Relaxed point defects in Zn4AgLiAl2O8 (Pm)

Each is one defect in a periodic cell, named by the atoms that it adds and removes. Nearby atoms may have rearranged, and its site needn't be the most stable one. Unless it was free, the lattice is the bulk crystal's, which may come from another functional.

Zn in place of one Al atom (Ag4Al7Li4O32Zn17, charge -1), loosely relaxed in r2SCAN:
64
Lattice="-5.437 -6.5586 5.1707 5.437 -6.5586 -5.1707 5.4513 -6.5586 5.2427" pbc="T T T"
O 4.444 -6.562 -3.445
Zn 3.637 -8.174 -2.627
Zn 3.594 -4.968 -2.612
O 1.343 -9.839 -0.901
O 1.302 -3.28 -0.876
O 6.73 -9.839 -0.843
O 3.636 -11.756 -0.682
O 3.637 -7.923 -0.683
O 3.575 -5.241 -0.659
O 9.045 -11.753 -0.639
O 0.722 -6.561 -0.637
Zn 1.783 -11.533 -0.019
Zn 7.21 -11.519 0.021
Zn 1.784 -8.145 -0.019
Al 4.511 -6.566 -0.004
Zn 1.743 -4.979 -0.014
Ag 4.531 -9.839 0.117
O -0.994 -6.558 1.725
O 4.492 -13.139 1.769
O 4.493 -6.54 1.769
O 1.813 -11.516 1.914
O 1.814 -8.162 1.914
O 1.758 -14.918 1.956
O 7.208 -14.893 2.006
O 7.149 -11.341 1.99
O 1.757 -4.761 1.955
O -0.951 -9.839 2.308
O -0.736 -3.281 2.323
O 4.688 -9.84 2.399
Li 0.883 -13.116 2.543
Li 0.883 -6.562 2.542
Zn -1.8 -4.946 2.545
Zn 3.648 -14.735 2.579
Li 6.315 -13.125 2.582
Zn 3.627 -11.524 2.59
Zn 0.995 -9.839 2.555
Al 6.441 -9.839 2.636
Zn -1.844 -8.151 2.559
Zn 3.627 -8.154 2.591
Zn 3.647 -4.944 2.578
Al 1.011 -3.281 2.596
O 3.609 -14.488 4.533
O 3.619 -11.782 4.544
O 1.273 -9.84 4.482
O -1.861 -7.88 4.511
O 3.621 -7.9 4.546
O -4.715 -6.56 4.534
O 0.741 -13.133 4.591
O 0.742 -6.546 4.592
Zn 1.773 -14.717 5.192
Al 4.511 -13.138 5.194
Zn 1.769 -11.539 5.184
Ag -0.923 -9.839 5.2
Zn -3.693 -8.142 5.158
Zn 1.769 -8.14 5.184
Al -0.926 -6.555 5.166
Al 4.511 -6.542 5.194
Ag 4.652 -16.401 5.314
Ag 4.528 -9.841 5.272
O 1.712 -14.896 7.161
O 1.771 -11.344 7.177
O -0.722 -9.839 7.543
Li 0.878 -13.113 7.753
Al 1.033 -9.839 7.783

Al in place of one O atom (Ag4Al9Li4O31Zn16, charge +1), loosely relaxed in r2SCAN:
64
Lattice="-5.437 -6.5586 5.1707 5.437 -6.5586 -5.1707 5.4513 -6.5586 5.2427" pbc="T T T"
O 4.356 -6.648 -3.472
Zn 3.669 -4.981 -2.657
Zn 3.573 -8.179 -2.513
O 4.696 -9.793 -2.437
Al 6.472 -9.787 -2.411
O 1.204 -9.849 -0.927
O 6.875 -9.77 -0.701
O 3.564 -5.011 -0.653
O 9.01 -11.87 -0.64
O 3.594 -7.813 -0.559
O 0.801 -6.582 -0.574
O 3.481 -11.917 -0.478
Zn 1.493 -11.592 -0.171
Ag 4.451 -9.907 0.026
Zn 1.739 -8.224 -0.026
Al 4.476 -6.393 -0.03
Zn 1.708 -4.881 -0.013
Zn 7.191 -11.552 0.054
Ag -0.919 -4.223 0.891
O 1.451 -11.527 1.739
O 4.458 -6.416 1.747
O 4.492 -13.143 1.81
O -0.939 -6.677 1.89
O 1.719 -14.895 1.992
O 7.206 -14.891 2.021
O 7.211 -11.294 2.027
O 1.705 -8.423 1.965
O 1.706 -4.707 1.998
Zn 3.327 -11.717 2.208
O -0.678 -9.922 2.229
O 4.75 -9.636 2.304
Zn 3.517 -7.956 2.312
Li 0.747 -13.19 2.514
Al 6.519 -9.763 2.534
Zn 3.608 -14.735 2.621
Li 6.34 -13.114 2.627
Al 1.104 -9.994 2.624
Zn -1.717 -8.323 2.623
Li 0.881 -6.59 2.644
Zn 3.602 -4.852 2.609
Zn -2.066 -5.271 2.807
O 2.693 -10.527 3.63
Al 4.298 -9.778 4.048
O 6.307 -9.768 4.327
O 3.556 -14.138 4.508
O 3.634 -8.146 4.47
O 0.723 -13.003 4.585
O -1.854 -8.083 4.597
O 0.734 -6.573 4.635
Ag -0.321 -9.829 4.954
Ag 4.373 -16.296 5.185
Zn 1.762 -14.55 5.218
Zn 1.662 -11.317 5.202
Zn 1.639 -8.322 5.181
Zn -3.718 -8.197 5.189
Al -0.932 -6.704 5.205
Al 4.433 -6.692 5.172
Al 4.638 -13.076 5.346
O 1.857 -14.845 7.179
O 1.692 -11.385 7.216
O -0.797 -9.79 7.466
Li 0.808 -13.155 7.736
Al 0.955 -9.82 7.742
O 0.644 -13.265 9.717

Al in place of one O atom (Ag4Al9Li4O31Zn16, charge +3), loosely relaxed in r2SCAN:
64
Lattice="-5.437 -6.5586 5.1707 5.437 -6.5586 -5.1707 5.4513 -6.5586 5.2427" pbc="T T T"
O 4.357 -6.563 -3.506
Al 6.482 -9.708 -2.573
Zn 3.63 -8.167 -2.626
Zn 3.635 -4.981 -2.613
O 3.701 -11.719 -0.751
O 1.163 -9.792 -0.76
O 6.87 -9.765 -0.848
O 1.117 -3.3 -0.755
O 9.001 -11.815 -0.67
O 3.624 -7.906 -0.67
O 3.623 -5.22 -0.664
Zn 1.824 -11.56 -0.588
O 0.74 -6.598 -0.588
Al 4.549 -13.058 -0.012
Zn 7.195 -11.519 0.044
Ag 4.63 -9.795 0.017
Al 4.505 -6.565 0.027
Zn 1.786 -4.994 0.005
Zn 1.809 -8.163 0.085
Li 0.724 -12.907 1.401
O -0.944 -6.625 1.739
O 4.493 -13.013 1.772
O 4.448 -6.575 1.799
O 1.793 -4.613 1.934
O 7.178 -14.891 2.026
O 7.213 -11.302 2.024
O 1.813 -8.564 2.021
O 1.735 -14.567 2.168
O -0.667 -3.18 2.184
O -0.678 -9.929 2.265
O 4.783 -9.776 2.272
Zn 3.889 -14.723 2.409
O 1.798 -11.691 2.448
Zn -1.621 -4.887 2.455
Li 6.425 -13.094 2.615
Zn -1.633 -8.233 2.637
Zn 3.645 -8.193 2.617
Li 0.92 -6.587 2.589
Zn 3.611 -4.965 2.579
Al 6.445 -16.327 2.726
Zn 3.864 -11.396 2.693
Al 1.033 -9.999 2.726
Al 6.484 -9.851 2.722
Al 1.895 -13.222 3.402
O 3.326 -13.902 4.295
O 1.165 -9.868 4.477
O 3.651 -8.129 4.588
O -1.817 -7.88 4.581
O 0.775 -6.558 4.592
O -4.742 -6.568 4.69
O 0.839 -13.116 4.793
Zn -3.66 -8.182 5.026
Ag 4.305 -10.392 5.071
Al 4.38 -6.648 5.137
Ag 4.376 -16.328 5.247
Al 4.551 -12.949 5.237
Zn 1.765 -8.154 5.214
Ag -1.015 -9.864 5.319
Zn 1.865 -14.898 5.494
Zn 1.962 -11.31 5.47
O 1.865 -14.907 7.374
O 1.772 -11.32 7.419
O -0.741 -9.844 7.643
Li 0.854 -13.151 7.712

Al in place of one O atom (Ag4Al9Li4O31Zn16, charge +5), loosely relaxed in r2SCAN:
64
Lattice="-5.437 -6.5586 5.1707 5.437 -6.5586 -5.1707 5.4513 -6.5586 5.2427" pbc="T T T"
O 4.397 -6.544 -3.499
Zn 3.656 -8.144 -2.651
Al 6.487 -9.708 -2.567
Zn 3.618 -4.985 -2.626
O 6.847 -9.733 -0.829
O 3.675 -11.75 -0.676
O 1.123 -9.786 -0.734
O 3.668 -7.962 -0.685
O 3.628 -5.224 -0.674
O 1.118 -3.339 -0.733
O 9.043 -11.699 -0.637
Zn 1.786 -11.556 -0.591
O 0.805 -6.6 -0.581
Zn 7.197 -11.518 0.023
Al 4.461 -6.588 0.024
Ag 4.641 -9.832 0.06
Zn 1.888 -8.199 0.074
Zn 1.818 -4.978 0.051
Li 0.762 -12.984 1.37
O 4.548 -13.09 1.707
O -0.975 -6.594 1.769
O 4.46 -6.557 1.792
O 7.209 -14.884 2.025
O 7.199 -11.31 2.002
O 1.82 -8.552 1.994
O 1.806 -4.62 1.971
Zn 3.77 -11.4 2.099
O 1.741 -14.563 2.207
O -0.675 -3.215 2.186
O -0.648 -9.93 2.324
Zn 3.833 -14.724 2.401
O 1.82 -11.696 2.396
O 4.708 -9.83 2.43
Zn -1.631 -4.88 2.521
Li 6.429 -13.09 2.581
Zn -1.667 -8.268 2.631
Zn 3.631 -8.155 2.616
Li 0.986 -6.556 2.59
Zn 3.635 -4.941 2.601
Al 1.084 -9.992 2.712
Al 6.452 -9.901 2.75
Al 6.446 -16.28 2.755
Al 1.865 -13.188 3.395
O 3.326 -13.667 4.291
O 1.461 -9.931 4.446
O 3.611 -7.989 4.549
O 0.799 -6.563 4.542
O -1.795 -7.962 4.568
O -4.737 -6.581 4.667
O 0.801 -13.115 4.792
Zn -3.657 -8.196 4.951
Ag 4.293 -10.104 5.15
Al -0.858 -6.578 5.097
Al 4.385 -6.566 5.143
Zn 1.78 -8.127 5.228
Ag 4.398 -16.274 5.315
Al 4.685 -13.27 5.31
Ag -0.887 -9.92 5.275
Zn 1.775 -14.886 5.529
Zn 1.392 -11.374 5.623
O 1.822 -14.93 7.404
O 1.785 -11.306 7.466
O -0.724 -9.81 7.583
Li 0.811 -13.21 7.822

Al in place of one O atom (Ag4Al9Li4O31Zn16, charge -1), loosely relaxed in r2SCAN:
64
Lattice="-5.437 -6.5586 5.1707 5.437 -6.5586 -5.1707 5.4513 -6.5586 5.2427" pbc="T T T"
O 4.427 -6.523 -3.478
Zn 3.665 -8.105 -2.569
Zn 3.676 -4.929 -2.58
O 1.126 -9.69 -0.83
O 1.031 -3.414 -0.774
O 3.582 -11.679 -0.745
O 8.868 -11.814 -0.607
O 3.725 -7.991 -0.568
O 3.699 -5.271 -0.613
O 0.737 -6.557 -0.465
Zn 1.756 -11.414 -0.17
Ag 4.928 -9.997 -0.039
Zn 1.867 -4.969 0.013
Zn 1.849 -8.119 0.054
Al 4.596 -6.608 0.093
Zn 7.02 -11.571 0.186
Zn 7.142 -9.157 0.45
O 1.671 -14.76 1.37
O 4.592 -13.13 1.565
Li 0.899 -13.021 1.79
O 1.659 -11.243 1.778
O 4.41 -6.601 1.858
O 7.232 -14.888 2.025
Zn 3.553 -14.704 2.009
O 1.792 -8.322 2.01
O 1.83 -4.602 1.97
O -0.705 -6.419 2.127
O 7.211 -11.526 2.253
O -0.772 -9.804 2.25
Zn -1.779 -8.09 2.408
O -0.61 -3.096 2.446
Al 1.13 -3.007 2.355
O 4.508 -10.116 2.474
Al 0.98 -9.813 2.548
Zn -1.736 -4.733 2.469
Zn 3.685 -8.322 2.629
Zn 3.656 -4.919 2.63
Al 6.394 -16.31 2.672
Li 6.265 -13.189 2.661
Zn 3.403 -11.863 2.693
Al 6.272 -10.081 2.725
Li 1.095 -6.492 2.671
O 2.053 -15.368 3.708
Al 2.356 -13.658 4.119
O 1.235 -9.858 4.302
O -1.846 -7.869 4.381
Zn -3.787 -8.117 4.612
O 3.704 -8.083 4.612
O 0.817 -6.641 4.571
O 0.883 -13.036 4.879
Al -0.904 -6.504 4.966
Ag 4.335 -16.334 5.126
Ag 4.309 -10.389 5.126
Ag -0.956 -9.776 5.139
Zn 1.812 -8.201 5.207
Al 4.424 -6.58 5.16
Zn 2.006 -11.323 5.341
O 3.473 -14.141 5.416
Al 4.661 -12.854 5.62
O 1.692 -11.266 7.312
O 1.649 -15.042 7.49
O -0.782 -9.771 7.498
Li 0.847 -13.066 7.696
O 0.633 -12.971 9.714

Al in place of one O atom (Ag4Al9Li4O31Zn16, charge -3), loosely relaxed in r2SCAN:
64
Lattice="-5.437 -6.5586 5.1707 5.437 -6.5586 -5.1707 5.4513 -6.5586 5.2427" pbc="T T T"
O 4.519 -6.624 -3.416
Zn 3.601 -8.203 -2.695
Zn 3.823 -5.014 -2.553
O 7.061 -9.838 -1.146
O 1.833 -3.279 -0.933
O 1.245 -9.839 -0.8
O 3.556 -11.737 -0.745
O 3.556 -7.942 -0.745
O 9.07 -11.737 -0.61
O 0.708 -6.593 -0.633
O 3.672 -5.299 -0.642
Ag 4.88 -9.839 -0.22
Zn 1.787 -5.03 -0.133
Al 4.493 -13.006 0.047
Zn 7.195 -11.438 0.034
Al 4.493 -6.672 0.045
Al 9.941 -13.096 0.065
Zn 1.796 -11.507 0.077
Zn 1.795 -8.172 0.077
O 1.733 -14.867 1.833
O 4.448 -13.292 1.792
O -0.917 -6.495 1.756
O 4.449 -6.388 1.791
O 1.733 -4.81 1.833
O 1.438 -11.467 2.018
O 7.466 -11.403 1.989
O 1.438 -8.21 2.019
O 7.14 -14.922 2.056
Al 4.448 -9.839 2.101
O -0.73 -3.28 2.118
O -0.732 -9.838 2.431
Al 1.027 -3.28 2.379
Zn -1.836 -4.916 2.476
Zn 3.569 -14.807 2.626
Li 0.811 -13.207 2.58
Li 6.282 -13.08 2.605
Al 6.819 -9.838 2.601
Zn -1.615 -8.105 2.62
Li 0.811 -6.47 2.582
Zn 3.57 -4.873 2.624
Al 6.41 -16.398 2.716
Zn 3.422 -11.764 2.704
Al 1.032 -9.839 2.654
Zn 3.422 -7.914 2.703
O 1.236 -9.839 4.406
O -1.764 -7.822 4.53
O -4.73 -6.527 4.537
O 3.637 -14.503 4.563
O 0.722 -13.197 4.623
O 0.722 -6.481 4.624
O 3.455 -11.861 4.73
Ag 4.726 -9.84 4.714
O 3.456 -7.82 4.729
Zn -3.649 -8.087 5.038
Zn 1.76 -14.797 5.204
Al 4.505 -13.142 5.238
Zn 1.635 -11.543 5.263
Ag -1.014 -9.84 5.275
Zn 1.635 -8.134 5.263
Ag 4.517 -16.4 5.411
O 2.028 -14.832 7.158
O 1.704 -11.315 7.226
O -0.752 -9.84 7.578
Li 0.849 -13.157 7.775

Al in place of one O atom (Ag4Al9Li4O31Zn16, charge +4, atomic moments summing to 0.6 μB), loosely relaxed in r2SCAN:
64
Lattice="-5.437 -6.5586 5.1707 5.437 -6.5586 -5.1707 5.4513 -6.5586 5.2427" pbc="T T T"
O 4.386 -6.551 -3.496
Al 6.477 -9.706 -2.567
Zn 3.648 -8.153 -2.624
Zn 3.623 -4.983 -2.614
O 6.839 -9.742 -0.832
O 3.694 -11.752 -0.729
O 8.999 -11.804 -0.662
O 1.16 -9.79 -0.74
O 3.647 -7.921 -0.664
O 3.628 -5.216 -0.664
O 1.09 -3.318 -0.743
Zn 1.81 -11.569 -0.63
O 0.761 -6.581 -0.59
Zn 7.182 -11.513 0.031
Ag 4.593 -9.83 0.036
Al 4.492 -6.565 0.038
Zn 1.807 -4.975 0.023
Zn 1.832 -8.16 0.077
Li 0.75 -12.908 1.376
O 4.521 -13.063 1.73
O -0.957 -6.61 1.751
O 4.45 -6.566 1.807
O 7.194 -14.884 2.035
O 7.202 -11.303 2.013
O 1.82 -8.552 2.009
O 1.795 -4.61 1.95
O 1.733 -14.563 2.184
O -0.674 -3.187 2.182
Zn 3.809 -11.381 2.294
O -0.663 -9.929 2.298
O 4.754 -9.776 2.344
Zn 3.858 -14.727 2.431
O 1.826 -11.685 2.442
Zn -1.611 -4.875 2.479
Li 6.426 -13.092 2.611
Zn -1.643 -8.243 2.629
Zn 3.63 -8.157 2.636
Li 0.947 -6.574 2.579
Zn 3.615 -4.952 2.587
Al 6.442 -16.297 2.749
Al 1.054 -9.984 2.717
Al 6.477 -9.866 2.735
Al 1.864 -13.213 3.401
O 3.32 -13.79 4.293
O 1.283 -9.883 4.466
O 3.651 -8.112 4.596
O -1.814 -7.936 4.574
O 0.789 -6.57 4.563
O -4.741 -6.579 4.674
O 0.83 -13.088 4.808
Zn -3.664 -8.199 5.009
Ag 4.254 -10.342 5.063
Al -0.873 -6.559 5.116
Al 4.383 -6.636 5.147
Zn 1.784 -8.13 5.234
Ag 4.399 -16.374 5.287
Al 4.597 -12.985 5.261
Ag -0.926 -9.891 5.311
Zn 1.892 -14.898 5.501
Zn 1.754 -11.351 5.554
O 1.855 -14.918 7.379
O 1.777 -11.314 7.466
O -0.737 -9.829 7.637
Li 0.829 -13.194 7.768

Al in place of one O atom (Ag4Al9Li4O31Zn16, charge -2, atomic moments summing to 0.6 μB), loosely relaxed in r2SCAN:
64
Lattice="-5.437 -6.5586 5.1707 5.437 -6.5586 -5.1707 5.4513 -6.5586 5.2427" pbc="T T T"
O 4.517 -6.626 -3.421
Zn 3.599 -8.211 -2.707
Zn 3.825 -5.024 -2.536
O 7.015 -9.838 -1.103
O 1.882 -3.28 -0.902
O 3.54 -11.735 -0.754
O 1.219 -9.838 -0.809
O 3.541 -7.945 -0.754
O 9.075 -11.755 -0.633
O 0.708 -6.57 -0.636
O 3.695 -5.304 -0.62
Ag 4.809 -9.84 -0.219
Zn 1.811 -5.034 -0.107
Al 4.495 -12.981 0.043
Zn 1.761 -11.514 0.032
Zn 7.215 -11.438 0.036
Zn 1.762 -8.163 0.032
Al 4.495 -6.698 0.042
O 4.408 -13.163 1.811
O -0.919 -6.494 1.75
O 4.408 -6.516 1.81
O 1.749 -14.867 1.854
O 1.75 -4.81 1.854
O 1.471 -11.458 1.999
O 7.469 -11.404 1.995
O 1.472 -8.22 1.999
O 7.128 -14.915 2.053
Al 4.522 -9.84 2.114
O -0.721 -3.281 2.12
O -0.736 -9.839 2.408
Al 1.037 -3.28 2.403
Zn -1.838 -4.909 2.464
Zn 3.594 -14.775 2.601
Li 0.807 -13.218 2.58
Li 6.298 -13.066 2.605
Al 1.017 -9.839 2.638
Al 6.875 -9.838 2.638
Zn -1.611 -8.095 2.636
Li 0.808 -6.46 2.58
Zn 3.595 -4.904 2.6
Al 6.398 -16.397 2.706
Zn 3.33 -11.73 2.74
Zn 3.331 -7.949 2.739
O 1.253 -9.839 4.383
O 3.64 -14.483 4.539
O -4.729 -6.548 4.534
O 0.729 -13.202 4.637
O -1.741 -7.817 4.553
O 0.728 -6.476 4.637
O 3.461 -11.836 4.715
Ag 4.763 -9.84 4.703
O 3.462 -7.844 4.714
Zn -3.626 -8.084 5.064
Zn 1.78 -14.797 5.206
Al 4.505 -13.13 5.231
Al 4.504 -6.549 5.23
Zn 1.628 -11.539 5.267
Ag -0.985 -9.84 5.265
Zn 1.629 -8.139 5.266
Ag 4.479 -16.399 5.389
O 2.033 -14.831 7.165
O 1.691 -11.32 7.224
O -0.767 -9.839 7.564
Li 0.863 -13.17 7.775

Al in place of one Li atom (Ag4Al9Li3O32Zn16, charge +2), loosely relaxed in r2SCAN:
64
Lattice="-5.437 -6.5586 5.1707 5.437 -6.5586 -5.1707 5.4513 -6.5586 5.2427" pbc="T T T"
O 4.621 -6.565 -3.392
Al 6.42 -9.8 -2.582
Zn 3.555 -8.242 -2.615
Zn 3.555 -4.89 -2.613
O 1.31 -9.847 -0.905
O 6.724 -9.819 -0.864
O 1.315 -3.286 -0.908
O 3.609 -11.765 -0.686
O 3.596 -7.92 -0.701
O 3.597 -5.212 -0.7
O 9.054 -11.77 -0.619
O 0.728 -6.565 -0.626
Zn 1.777 -11.528 -0.103
Zn 7.191 -11.527 -0.028
Zn 1.75 -8.154 -0.034
Al 4.474 -6.567 -0.045
Zn 1.751 -4.977 -0.034
Ag 4.522 -9.839 0.084
O 4.439 -13.122 1.738
O -0.981 -6.564 1.722
O 4.489 -6.565 1.726
O 1.79 -8.462 1.919
O 1.791 -4.668 1.919
O 7.182 -14.914 1.952
O 1.621 -14.686 2.027
O 1.62 -11.563 2.029
O 7.182 -11.335 1.952
O -0.754 -9.864 2.298
O -0.753 -3.267 2.297
O 4.689 -9.851 2.368
Al 0.829 -13.126 2.535
Zn -1.797 -8.174 2.53
Li 0.874 -6.563 2.528
Zn -1.798 -4.955 2.531
Zn 3.707 -14.723 2.588
Li 6.322 -13.124 2.559
Zn 3.708 -11.522 2.592
Al 0.983 -9.888 2.588
Al 6.446 -9.842 2.604
Zn 3.645 -8.169 2.586
Zn 3.647 -4.96 2.587
O 0.696 -13.124 4.344
O 1.286 -9.869 4.306
O 3.589 -14.456 4.513
O 3.591 -11.783 4.517
O -1.828 -7.921 4.484
O 3.615 -7.916 4.551
O -4.695 -6.566 4.58
O 0.74 -6.563 4.552
Zn -3.66 -8.162 5.063
Zn 1.752 -8.159 5.141
Al -0.926 -6.564 5.129
Zn 1.807 -14.761 5.214
Al 4.51 -13.122 5.192
Zn 1.807 -11.484 5.214
Al 4.516 -6.565 5.178
Ag 4.568 -16.38 5.254
Ag 4.577 -9.859 5.253
Ag -0.918 -9.849 5.254
O 1.748 -14.897 7.15
O 1.747 -11.351 7.151
O -0.748 -9.836 7.538
Li 0.886 -13.123 7.753
Al 1.008 -9.847 7.777

Al in place of one Ag atom (Ag3Al9Li4O32Zn16, charge +2), loosely relaxed in r2SCAN:
64
Lattice="-5.437 -6.5586 5.1707 5.437 -6.5586 -5.1707 5.4513 -6.5586 5.2427" pbc="T T T"
O 4.444 -6.585 -3.455
Zn 3.627 -8.164 -2.647
Zn 3.628 -4.971 -2.623
Al 6.405 -9.848 -2.545
O 1.181 -3.287 -0.969
O 1.367 -9.845 -0.922
O 9.057 -11.75 -0.664
O 6.347 -9.847 -0.698
O 3.534 -5.408 -0.696
O 0.762 -6.597 -0.597
O 3.85 -11.417 -0.49
O 3.849 -8.277 -0.49
Al 4.636 -9.847 -0.085
Al 4.54 -13.042 0.009
Zn 7.258 -11.584 0.015
Zn 1.749 -11.512 -0.011
Zn 1.751 -8.177 -0.012
Al 4.541 -6.653 0.006
Zn 1.732 -4.946 -0.023
O -0.993 -6.549 1.716
O 4.48 -13.114 1.772
O 4.748 -9.845 1.767
O 4.482 -6.582 1.769
O 1.77 -11.314 1.947
O 1.769 -8.379 1.947
O 1.748 -14.951 1.985
O 7.228 -14.901 1.986
O 7.21 -11.346 1.959
O 1.75 -4.743 1.985
O -0.761 -9.847 2.354
O -0.788 -3.29 2.412
Zn 3.669 -14.75 2.539
Li 0.887 -13.124 2.53
Al 6.449 -9.846 2.512
Zn -1.806 -8.164 2.546
Li 0.886 -6.569 2.531
Zn -1.814 -4.972 2.526
Zn 3.67 -4.951 2.539
Li 6.34 -13.13 2.583
Zn 3.634 -11.521 2.551
Al 0.998 -9.847 2.617
Zn 3.633 -8.17 2.554
O 1.253 -9.847 4.358
O 3.622 -14.503 4.506
O 3.651 -11.761 4.484
O 3.651 -7.933 4.486
O -1.903 -7.727 4.474
O 0.754 -13.135 4.57
O 0.753 -6.561 4.573
O -4.675 -6.534 4.573
Ag -1.053 -9.848 5.139
Zn -3.706 -8.185 5.147
Zn 1.823 -14.668 5.184
Al 4.522 -13.135 5.172
Zn 1.788 -11.536 5.166
Zn 1.788 -8.16 5.169
Al 4.521 -6.557 5.172
Ag 4.617 -16.406 5.293
Ag 4.508 -9.846 5.335
O 1.774 -14.905 7.129
O 1.789 -11.351 7.154
O -0.71 -9.85 7.454
Li 0.902 -13.122 7.753
Al 1.036 -9.846 7.758

Al in place of one Zn atom (Ag4Al9Li4O32Zn15, charge +1), loosely relaxed in r2SCAN:
64
Lattice="-5.437 -6.5586 5.1707 5.437 -6.5586 -5.1707 5.4513 -6.5586 5.2427" pbc="T T T"
O 4.459 -6.557 -3.437
Zn 3.633 -8.162 -2.617
Zn 3.62 -4.952 -2.624
O 1.364 -9.851 -0.943
O 1.314 -3.288 -0.881
O 6.695 -9.818 -0.838
O 3.589 -11.769 -0.691
O 3.666 -7.884 -0.663
O 3.614 -5.192 -0.666
O 9.037 -11.751 -0.615
O 0.715 -6.558 -0.606
Zn 1.749 -11.534 -0.025
Zn 7.188 -11.522 0.007
Zn 1.795 -8.157 -0.032
Al 4.525 -6.515 0.019
Zn 1.768 -4.975 -0.005
Ag 4.503 -9.852 0.111
O -1.009 -6.562 1.728
O 4.449 -13.118 1.768
O 4.458 -6.556 1.788
O 1.744 -14.898 1.962
O 7.204 -14.886 1.965
O 1.754 -11.352 1.954
O 7.194 -11.332 1.981
O 1.756 -8.382 1.961
O 1.748 -4.765 1.967
O -0.757 -3.277 2.3
O 4.694 -9.859 2.414
O -0.736 -9.841 2.356
Li 0.879 -13.117 2.48
Zn -1.815 -8.18 2.55
Li 0.87 -6.566 2.541
Zn -1.784 -4.943 2.547
Zn 3.638 -14.747 2.571
Li 6.323 -13.113 2.571
Zn 3.641 -11.516 2.567
Al 1.012 -9.867 2.596
Al 6.457 -9.851 2.631
Zn 3.639 -8.172 2.585
Zn 3.626 -4.947 2.609
Al 0.994 -3.274 2.593
O 1.347 -9.988 4.358
O 3.614 -14.49 4.525
O -1.853 -7.902 4.494
O 3.589 -7.921 4.537
O -4.725 -6.558 4.543
O 3.468 -11.804 4.591
O 0.726 -6.578 4.583
O 0.825 -12.928 4.727
Zn 1.792 -14.725 5.193
Al 4.495 -13.137 5.201
Al 1.821 -11.495 5.166
Zn 1.757 -8.158 5.172
Zn -3.691 -8.148 5.154
Al -0.946 -6.558 5.156
Al 4.489 -6.561 5.198
Ag 4.626 -16.404 5.286
Ag -0.959 -9.802 5.255
Ag 4.602 -9.837 5.255
O 1.793 -11.259 6.944
O 1.747 -14.912 7.155
O -0.72 -9.854 7.529
Al 1.032 -9.82 7.75
Li 0.853 -13.179 7.767
